Relaxed surfaces of MgBeSn2P4 (I-4)

Miller indices refer to the conventional cell with roughly a = 5.6 Å, c = 11.4 Å. A slab's termination, or an adsorbate's site, needn't be the most stable one. Unless it was free, the lattice is the bulk crystal's, which may come from another functional.

A (110) slab (3 Be, 3 Mg, 12 P and 6 Sn atoms), relaxed in r2SCAN with the first 8 atoms held:
24
Lattice="6.9203 0 0 -2.3696 6.502 0 0 0 24.4391" pbc="T T F"
Be 3.46 0 11.133
P 3.415 2.217 11.128
Sn -1.185 3.251 11.133
P -1.008 5.786 11.137
P 2.165 5.755 12.923
Mg 0 0 13.117
Sn 2.275 3.251 13.117
P -0.115 2.497 13.311
P 3.594 2.501 6.833
P -1.32 5.482 7.057
Sn 3.213 0.22 7.582
Be 5.405 3.336 7.635
P -0.077 2.505 8.977
Mg 2.361 3.174 8.986
Sn 4.533 6.489 9.119
P 2.184 5.647 9.403
Sn 3.451 0.004 15.1
P 3.646 2.534 15.117
Be -1.153 3.214 15.151
P -1.228 5.454 15.176
Sn 6.634 0.309 16.696
Mg 2.031 3.407 16.794
P -0.291 2.665 17.116
P 2.084 5.846 17.311

A (100) slab (4 Be, 4 Mg, 16 P and 8 Sn atoms), relaxed in r2SCAN:
32
Lattice="5.6118 0 0 0 11.3392 0 0 0 25.8247" pbc="T T F"
P 3.838 3.301 7.129
P 2.278 1.773 7.258
Mg 3.2 5.179 8.696
Sn 3.373 11.164 8.739
Sn 0.157 2.614 8.773
Be 5.155 9.151 9.298
P 4.204 7.294 9.845
P 1.355 9.982 9.896
P 1.521 4.232 10.242
P 4.159 1.524 10.443
Sn 5.571 5.777 11.45
Be 2.878 2.928 11.508
Sn 2.686 8.572 11.513
Mg 0.114 0.048 11.594
P 1.644 1.612 12.796
P 4.099 4.207 12.793
P 1.162 7.282 13.028
P 4.319 9.876 13.032
Mg 2.692 5.717 14.231
Sn 0.12 2.902 14.312
Be 5.539 8.597 14.316
Sn 2.847 0.107 14.375
P 4.259 7.193 15.381
P 1.285 9.901 15.583
P 1.451 4.313 15.929
P 4.213 1.624 15.979
Be 3.263 3.481 16.527
Sn 5.045 5.494 17.086
Sn 2.649 8.283 17.051
Mg 5.217 10.848 17.128
P 0.528 7.442 18.567
P 4.579 8.971 18.696

A (121) slab (5 Be, 5 Mg, 20 P and 10 Sn atoms), relaxed in r2SCAN with the first 15 atoms held:
40
Lattice="6.9203 0 0 -0.0942 10.5293 0 0 0 26.4233" pbc="T T F"
P 4.661 5.271 11.198
Mg 2.275 4.507 11.3
P 3.412 9.226 11.527
Sn 1.091 8.266 11.912
P 2.391 2.121 12.061
Sn 0 1.495 12.525
P 0.914 5.916 12.863
Be 5.736 5.254 13.137
P 0.016 9.778 13.648
Mg 4.551 9.013 13.75
P 5.781 3.203 13.977
Sn 3.46 2.243 14.363
P 4.666 6.627 14.511
Sn 2.275 6.002 14.975
P 3.189 10.423 15.314
P 4.232 4.741 7.41
P 3.339 6.708 7.901
Sn 2.536 3.011 8.114
P 2.743 0.642 8.455
Be 1.381 6.564 8.756
Mg 0.42 0.073 9.079
P 0.907 4.572 9.051
Sn 5.531 3.749 9.499
P 0.103 8.129 9.536
Sn 4.566 7.467 10.015
P 5.55 1.343 10.324
Be 3.422 0.741 10.626
Be 1.109 9.809 15.582
P 2.365 3.748 16.1
Mg 6.819 3.058 16.313
P 1.006 7.704 16.355
Sn 5.635 6.635 16.892
P 0.164 0.579 16.962
Sn 4.662 0.041 17.469
Be 3.901 3.482 17.652
P 5.692 4.465 18.087
Mg 2.488 7.817 18.26
P 4.804 8.313 18.64
P 3.622 1.774 18.943
Sn 1.06 1.603 19.156

A (103) slab (8 Be, 8 Mg, 32 P and 16 Sn atoms), relaxed in r2SCAN with the first 22 atoms held:
64
Lattice="5.6118 0 0 0 20.298 0 0 0 26.8598" pbc="T T F"
P 4.349 4.207 11.455
P 1.543 14.356 11.455
Mg 0 6.334 11.862
Mg 2.806 16.483 11.862
P 4.075 8.234 12.423
P 1.269 18.383 12.423
Sn 2.806 0.096 12.646
Sn 0 10.245 12.646
P 1.262 2.102 12.873
P 4.068 12.251 12.873
Sn 2.806 4.007 13.43
Sn 0 14.156 13.43
P 1.537 6.14 13.834
P 4.343 16.289 13.834
Be 2.806 7.918 14.214
Be 0 18.067 14.214
P 1.543 9.701 14.59
P 4.349 19.85 14.59
Mg 0 1.68 14.997
Mg 2.806 11.829 14.997
P 4.075 3.58 15.558
P 1.269 13.729 15.558
P 4.202 5.281 7.56
Sn 4.878 2.869 7.801
P 2.257 14.689 7.963
P 4.234 8.859 8.194
P 1.693 18.694 8.205
Be 5.214 6.985 8.454
Be 2.677 16.799 8.554
Mg 2.774 0.602 8.714
Mg 5.081 11.066 8.881
P 3.676 13.299 9.122
P 1.31 2.647 9.26
Sn 2.713 4.754 9.504
Sn 0.131 14.798 9.459
P 1.253 6.786 9.78
P 4.321 16.839 9.837
Sn 2.809 8.738 10.19
Sn 0.183 18.825 10.164
P 1.44 10.88 10.617
P 4.387 0.609 10.672
Be 0.013 2.397 11.065
Be 2.766 12.633 11.079
Sn 5.601 5.558 15.748
Sn 2.821 15.744 15.76
P 4.005 7.508 16.12
P 1.282 17.751 16.084
Sn 5.611 9.431 16.592
Sn 2.936 19.59 16.628
P 1.741 1.485 16.885
P 4.384 11.636 16.965
Be 2.682 3.366 17.117
Be 5.581 13.471 17.375
P 4.262 15.24 17.822
P 1.194 4.728 17.901
Mg 2.398 7.037 18.033
Mg 5.539 17.451 18.177
Sn 5.47 1.402 18.477
Sn 2.473 11.243 18.498
P 1.212 9.106 18.804
P 4.202 19.551 18.858
P 5.11 3.79 19.001
Sn 2.071 15.329 19.132
P 1.04 13.059 19.328

A (114) slab (10 Be, 10 Mg, 40 P and 20 Sn atoms), relaxed in r2SCAN with the first 26 atoms held:
80
Lattice="7.9363 0 0 0 19.5068 0 0 0 25.8533" pbc="T T F"
Sn 0 3.296 11.773
Mg 3.968 3.296 11.773
Mg 0 13.049 11.773
Sn 3.968 13.049 11.773
P 0.194 5.801 11.859
P 3.774 5.794 11.865
P 7.742 15.547 11.865
P 4.162 15.555 11.859
P 5.948 9.091 12.725
P 1.979 18.844 12.725
Be 1.984 6.558 12.927
Sn 5.952 6.558 12.927
Sn 1.984 16.311 12.927
Be 5.952 16.311 12.927
P 1.989 8.775 12.951
P 5.957 18.528 12.951
Mg 0 0.067 14.08
Sn 3.968 0.067 14.08
Sn 0 9.82 14.08
Mg 3.968 9.82 14.08
P 4.162 2.572 14.166
P 7.742 2.565 14.171
P 0.194 12.326 14.166
P 3.774 12.318 14.171
P 1.979 5.862 15.032
P 5.948 15.616 15.032
P 3.969 2.775 7.286
P 7.305 3.774 7.267
Sn 2.679 0.705 7.785
P 3.919 10.892 7.787
P 0.081 10.965 7.827
P 2.163 6.419 7.93
P 5.98 14.938 7.867
Sn 1.89 3.992 8.159
Be 1.995 11.948 8.195
Sn 5.96 12.431 8.402
Be 5.589 3.155 8.638
Mg 7.852 1.512 8.737
P 2.048 14.127 8.739
P 6.441 5.067 8.878
Sn 4.174 6.696 9.342
Sn 7.873 15.724 9.324
Mg 4.03 15.776 9.289
P 7.73 9.484 9.433
P 0.064 18.445 9.41
P 3.666 18.421 9.356
Mg 0.217 6.869 9.454
P 4.143 9.492 9.484
P 1.914 2.458 10.339
P 1.955 12.6 10.367
P 5.929 2.198 10.524
Be 1.921 18.882 10.569
Sn 5.813 19.128 10.559
Sn 1.923 9.882 10.689
Be 5.956 9.894 10.714
P 5.974 11.989 10.862
Be 5.975 3.533 15.112
Sn 5.942 13.111 15.125
Sn 1.973 3.402 15.218
Be 2 13.099 15.229
P 1.963 15.301 15.237
P 5.839 5.633 15.276
Mg 7.859 6.768 16.059
Mg 3.928 16.458 16.253
P 4.021 9.03 16.493
P 7.76 9.199 16.53
P 0.055 18.554 16.473
P 3.754 18.959 16.539
P 6.966 2.287 16.645
Sn 7.901 16.047 16.628
Sn 3.881 6.432 16.789
Be 1.748 0.194 16.921
Be 5.806 10.025 16.957
P 1.102 2.226 17.301
P 2.015 12.359 17.355
P 5.843 12.165 17.522
Sn 6.028 0.162 17.762
Mg 7.888 13.52 17.922
Sn 3.915 13.818 17.872
Sn 2.011 9.816 17.984

A (211) slab (5 Be, 5 Mg, 20 P and 10 Sn atoms), relaxed in r2SCAN with the first 15 atoms held:
40
Lattice="6.9203 0 0 0.0942 10.5293 0 0 0 26.3533" pbc="T T F"
P 2.259 2.134 11.297
Sn 3.554 8.286 11.448
P 1.233 9.242 11.842
Sn 2.37 4.527 12.061
P 6.899 5.299 12.165
Be 1.185 0.768 12.673
P 6.007 1.433 12.939
Mg 0.094 7.538 13.286
P 4.629 8.157 13.747
Sn 5.83 3.779 13.899
P 3.509 4.736 14.293
Sn 4.645 0.02 14.511
P 2.254 0.792 14.615
Be 3.554 6.791 15.124
P 1.456 7.456 15.389
Sn 4.997 3.997 6.995
P 2.486 3.637 7.156
P 1.322 10.51 7.866
Mg 2.07 5.687 8.502
Be 3.139 10.097 8.634
P 6.716 6.605 8.658
Sn 1.274 2.336 8.935
P 5.859 3.256 9.295
Sn 0.199 8.887 9.495
P 4.741 9.833 9.85
Be 5.904 5.295 10.186
P 3.734 5.955 10.441
Mg 4.668 1.656 10.787
Mg 2.472 2.986 15.855
P 0.049 3.667 16.226
Sn 1.264 9.747 16.418
P 5.721 0.3 16.826
Sn 0.171 6.072 16.972
P 4.771 6.978 17.013
Be 5.495 2.476 17.17
Mg 4.303 9.202 18.039
P 3.677 2.892 18.17
Sn 3.417 5.305 18.215
P 1.919 8.955 18.854
P 1.5 6.812 19.098

A (101) slab (3 Be, 3 Mg, 12 P and 6 Sn atoms), relaxed in r2SCAN with the first 10 atoms held:
24
Lattice="5.6118 0 0 -2.8059 6.3259 0 0 0 28.9543" pbc="T T F"
P 1.269 5.765 11.735
Mg 2.806 3.837 12.19
P 1.543 1.787 12.89
Be 2.806 0.052 13.447
P -1.269 4.645 13.998
Sn 0 2.592 14.704
P 4.068 0.661 15.165
Sn 2.806 5.133 15.962
P 1.269 3.276 16.765
Mg 2.806 1.348 17.219
P 1.264 4.12 7.606
Mg 2.888 5.856 7.645
Be 2.489 2.823 8.769
P 1.575 0.882 8.957
Sn 0.097 5.105 9.622
P 4.102 3.204 10.092
Sn -0.022 1.31 10.978
P -1.282 5.594 17.808
Be -0.071 3.92 18.426
P 4.431 2.156 19.093
Sn 0.102 0.026 19.734
P 0.903 4.806 20.192
Sn 2.846 2.38 21.142
P -0.548 6.047 21.294

A (102) slab (6 Be, 6 Mg, 24 P and 12 Sn atoms), relaxed in r2SCAN with the first 16 atoms held:
48
Lattice="5.6118 0 0 0 15.9545 0 0 0 24.6395" pbc="T T F"
P 1.262 4.108 11.148
Sn 2.806 2.096 11.32
Sn 2.806 6.085 11.32
P 1.537 8.256 11.297
Be 2.806 10.074 11.32
P 1.543 11.896 11.339
Mg 2.806 14.062 11.32
P 1.269 0.081 11.497
P 4.068 10.111 13.143
Be 0 0.123 13.315
P 4.349 1.945 13.333
Mg 0 4.111 13.315
Sn 0 8.1 13.315
Sn 0 12.088 13.315
P 4.343 14.259 13.291
P 4.075 6.084 13.491
P 1.404 8.058 6.982
P 0.956 4.087 7.238
P 1.336 12.232 7.184
P 1.469 15.791 7.223
Mg 2.453 2.077 7.593
Sn 2.44 5.903 7.753
Sn 2.492 10.126 7.764
Be 2.447 14.022 7.808
Sn 0.064 0.106 9.224
Mg 0.053 8.04 9.22
P 4.077 14.09 9.161
P 4.337 2.265 9.263
Be 0.043 4.028 9.285
P 4.39 5.869 9.342
Sn 5.6 12.114 9.344
P 4.166 10.027 9.557
P 1.267 0.11 15.173
Sn 2.82 2.061 15.345
P 1.596 4.301 15.292
Be 2.792 6.143 15.31
P 1.567 7.951 15.316
Mg 2.875 10.136 15.434
Sn 2.863 14.076 15.389
P 1.286 12.072 15.465
Sn 5.27 4.219 16.831
Be 5.243 12.163 16.85
Sn 5.277 8.266 16.902
Mg 5.297 15.912 17.103
P 3.882 6.214 17.296
P 4.084 2.175 17.545
P 4.066 13.811 17.527
P 4.297 10.353 17.557

A (001) slab (6 Be, 6 Mg, 24 P and 12 Sn atoms), relaxed in r2SCAN with the first 24 atoms held:
48
Lattice="5.6118 0 0 0 11.2236 0 0 0 31.3288" pbc="T T F"
Be 2.806 0 11.521
Sn 0 2.806 11.521
Be 2.806 5.612 11.521
Sn 0 8.418 11.521
P 1.543 1.269 12.83
P 4.068 4.343 12.83
P 1.543 6.881 12.83
P 4.068 9.955 12.83
Sn 0 0 14.356
Mg 2.806 2.806 14.356
Sn 0 5.612 14.356
Mg 2.806 8.418 14.356
P 4.343 1.543 15.882
P 1.269 4.068 15.882
P 4.343 7.155 15.882
P 1.269 9.68 15.882
Sn 2.806 0 17.191
Be 0 2.806 17.191
Sn 2.806 5.612 17.191
Be 0 8.418 17.191
P 1.262 1.537 18.499
P 4.349 4.075 18.499
P 1.262 7.149 18.499
P 4.349 9.687 18.499
P 0.844 2.045 7.115
P 4.845 3.521 7.072
Sn 2.845 2.816 8.587
Mg 5.493 5.285 8.702
Mg 0.273 0.367 8.859
Sn 2.16 7.728 8.884
P 4.135 6.853 10.149
P 1.606 9.876 10.144
P 4.016 1.242 10.229
P 1.615 4.361 10.228
Sn 2.765 2.819 20.001
Sn 2.847 8.405 20.001
Mg 0 0 20.089
Mg 0 5.612 20.06
P 4.035 1.36 21.552
P 1.417 4.205 21.637
P 4.196 7.02 21.638
P 1.577 9.864 21.553
Be 2.809 5.61 22.058
Be 2.807 0 22.752
Sn 5.211 2.984 23.241
Sn 0.402 8.24 23.243
P 0.795 0.663 23.714
P 4.817 10.562 23.716

A (116) slab (7 Be, 7 Mg, 28 P and 14 Sn atoms), relaxed in r2SCAN with the first 21 atoms held:
56
Lattice="7.9363 0 0 0 13.1856 0 0 0 26.1524" pbc="T T F"
Mg 0 6.02 11.756
Sn 3.968 6.02 11.756
Be 1.984 12.613 11.756
Sn 5.952 12.613 11.756
P 5.948 1.957 12
P 1.989 1.606 12.167
P 4.162 8.472 12.279
P 7.742 8.464 12.283
Sn 0 2.438 13.462
Mg 3.968 2.438 13.462
Sn 1.984 9.031 13.462
Be 5.952 9.031 13.462
P 1.979 11.56 13.707
P 5.957 11.209 13.874
P 0.194 4.89 13.985
P 3.774 4.881 13.989
Be 1.984 5.448 15.168
Sn 5.952 5.448 15.168
Mg 0 12.041 15.168
Sn 3.968 12.041 15.168
P 5.948 7.977 15.413
P 3.918 4.754 7.496
P 0.086 4.846 7.559
Be 2.018 5.742 8.126
Sn 3.405 0.541 8.348
Sn 5.944 6.172 8.407
P 5.964 8.742 8.369
Mg 0.531 0.597 8.8
P 7.755 3.071 8.817
P 4.143 3.054 8.892
P 2.064 7.892 9.018
Sn 7.912 9.28 9.884
Mg 4.032 9.47 9.906
Be 5.962 3.135 10.145
Sn 1.97 3.208 10.215
P 1.956 6.053 10.264
P 3.791 12.171 10.44
P 0.169 11.917 10.475
P 5.98 5.153 10.693
P 7.748 1.314 15.638
P 1.957 7.631 15.59
P 4.21 1.308 15.778
Mg 3.932 8.593 16.765
Sn 1.963 1.82 16.895
Be 6.085 1.849 16.893
Sn 7.885 8.137 17.069
P 2.007 4.368 17.179
P 5.912 4.086 17.367
P 0.111 10.65 17.42
P 3.71 11.006 17.512
Mg 7.893 5.435 18.012
Sn 3.992 5.638 17.963
Be 1.74 11.805 18.051
Sn 6.033 11.747 18.491
P 6.902 0.88 18.802
P 1.171 0.501 18.903

A (213) slab (10 Be, 10 Mg, 40 P and 20 Sn atoms), relaxed in r2SCAN with the first 28 atoms held:
80
Lattice="12.5484 0 0 -2.5097 13.6111 0 0 0 24.7738" pbc="T T F"
Sn 1.255 4.859 10.819
Sn 0 11.664 10.819
P 5.83 3.277 11.195
P 4.575 10.082 11.195
Sn 3.765 1.803 11.342
Sn 2.51 8.609 11.342
P 8.091 0.467 11.695
P 6.836 7.273 11.695
Mg 5.019 5.553 11.864
Mg 3.765 12.358 11.864
P 9.229 3.898 12.131
P 7.974 10.703 12.131
P 11.987 0.959 12.436
Be 7.529 2.497 12.387
P 10.732 7.765 12.436
Be 6.274 9.303 12.387
Sn 8.784 6.247 12.91
Sn 7.529 13.053 12.91
P 0.81 4.665 13.286
P -0.445 11.47 13.286
Sn 11.294 3.191 13.432
Sn 10.039 9.997 13.432
P 3.071 1.855 13.786
P 1.816 8.661 13.786
Mg 1.255 0.136 13.955
Mg 0 6.941 13.955
P 4.209 5.286 14.222
P 2.954 12.092 14.222
P 4.863 4.671 7.205
P 3.188 11.387 7.351
Sn -0.646 7.677 7.752
P 5.696 7.913 7.831
P 7.143 1.095 7.869
Mg 3.107 3.376 8.039
Mg 0.895 11.058 8.125
P 8.427 4.844 8.314
P 7.041 11.678 8.291
Be 4.456 6.323 8.48
Be 3.263 13.145 8.49
Sn 6.463 3.388 8.7
Sn 5.006 10.23 8.656
P 9.754 8.546 8.948
P -1.494 12.361 8.987
Sn 7.692 7.077 9.196
Sn 8.995 0.213 9.38
Be 0.612 0.727 9.633
Mg 8.998 10.891 9.624
P -0.72 5.88 9.684
Mg 10.211 3.971 9.819
P 1.833 2.498 9.908
P 0.43 9.252 10.022
P 11.292 1.467 10.25
P 3.219 6.367 10.313
P 1.984 13.21 10.301
Be -1.363 7.869 10.398
Be 2.559 3.868 14.348
Be 1.365 10.737 14.373
P 7.021 2.228 14.492
P 5.72 9.213 14.543
Sn 3.808 7.692 14.991
Sn 4.958 0.888 15.08
P 7.078 12.699 15.399
Sn 6.064 4.261 15.569
P 8.211 5.868 15.551
Mg 9.029 1.431 15.717
Mg 7.703 8.327 15.719
P 9.538 10.02 15.927
Sn 4.862 11.264 15.945
P 10.832 3.14 15.964
Be 9.026 12.137 16.028
P 1.058 9.472 16.116
Be 10.176 5.181 16.15
P -0.818 6.517 16.38
P -1.77 13.276 16.434
P 2.468 3.686 16.534
Sn 0.519 2.059 16.609
P 4.39 2.729 17.14
P 2.502 8.251 17.149
Sn -1.109 8.925 17.324
Sn 1.218 5.947 17.921

A (123) slab (5 Be, 5 Mg, 20 P and 10 Sn atoms), relaxed in r2SCAN with the first 16 atoms held:
40
Lattice="6.9203 0 0 -2.2754 12.3404 0 0 0 24.4997" pbc="T T F"
Mg 2.37 1.713 10.296
P 3.509 3.895 10.772
Be 3.554 12.139 10.819
P -0.016 1.722 11.067
Sn 0.094 10.225 11.342
P 1.456 12.332 11.508
Sn 3.554 8.311 11.864
P 4.624 10.611 12.018
Mg 0.094 6.397 12.387
Be 3.554 4.483 12.91
P 1.233 8.579 12.863
P 4.629 6.407 13.158
Sn 0.094 2.569 13.432
P 1.456 4.676 13.599
Sn 3.554 0.655 13.955
P 4.624 2.955 14.109
Sn -1.125 11.391 7.314
Sn 5.189 1.713 7.377
P 1.519 3.295 7.473
P 2.599 1.53 7.689
Mg 2.421 9.702 8.579
P 3.625 11.893 8.625
P -0.041 9.472 8.903
Sn 2.377 5.324 9.092
Be -1.075 7.585 9.222
P 3.661 7.633 9.34
Sn 5.737 3.509 9.674
P -0.019 5.826 9.805
Mg 4.803 11.01 14.529
P -0.023 9.257 14.697
P 1.271 0.935 14.976
Sn 5.167 7.359 15.443
P 2.554 11.475 15.517
Be 1.879 9.489 15.57
Sn 1.595 5.555 16.059
Be 1.949 2.373 16.302
P 2.855 7.807 16.396
Mg 4.708 3.926 16.475
P -0.679 5.844 17.07
P 2.498 3.769 17.595

A (101) slab (6 Be, 6 Mg, 24 P and 12 Sn atoms), relaxed in r2SCAN with the first 24 atoms held:
48
Lattice="6.9203 0 0 -2.3696 10.2596 0 0 0 29.9656" pbc="T T F"
Mg 4.645 1.009 11.489
Mg 0 6.139 11.489
P 3.283 2.994 12.19
P -1.362 8.124 12.19
Be 1.185 2.544 12.746
Be 3.46 7.674 12.746
P 0.115 4.406 13.297
P 2.391 9.536 13.297
Sn 4.645 4.079 14.004
Sn 0 9.209 14.004
P 1.23 1.143 14.464
P 3.506 6.273 14.464
Sn 5.83 0.484 15.261
Sn 1.185 5.614 15.261
P 4.755 2.642 16.064
P 0.11 7.772 16.064
Mg 2.37 2.019 16.519
Mg 4.645 7.148 16.519
P 1.008 4.004 17.219
P 3.283 9.133 17.219
Be 5.83 3.553 17.776
Be 1.185 8.683 17.776
P 2.485 0.286 18.327
P 4.76 5.416 18.327
P 1.095 6.531 7.573
P 2.025 4.606 7.98
P 4.846 8.579 8.131
Be -0.894 6.804 8.346
Sn 2.479 8.189 8.992
P 3.635 0.104 9.317
Sn 0.299 3.352 9.317
P 5.552 5.131 9.494
Sn -0.984 9.647 10.139
Sn 3.241 4.723 10.355
P 0.202 1.538 10.997
P 2.359 6.889 11.136
Sn 2.378 5.062 19.029
Sn -2.247 10.216 19.047
P 5.872 2.158 19.469
P 1.155 7.244 19.546
Sn -1.217 6.678 20.348
Sn 3.681 1.175 20.415
P 2.483 3.421 21.054
Mg 2.312 8.764 21.124
P 4.781 8.879 21.186
Mg -0.02 3.456 21.332
Be 4.069 4.412 21.865
P -1.2 5.315 22.485
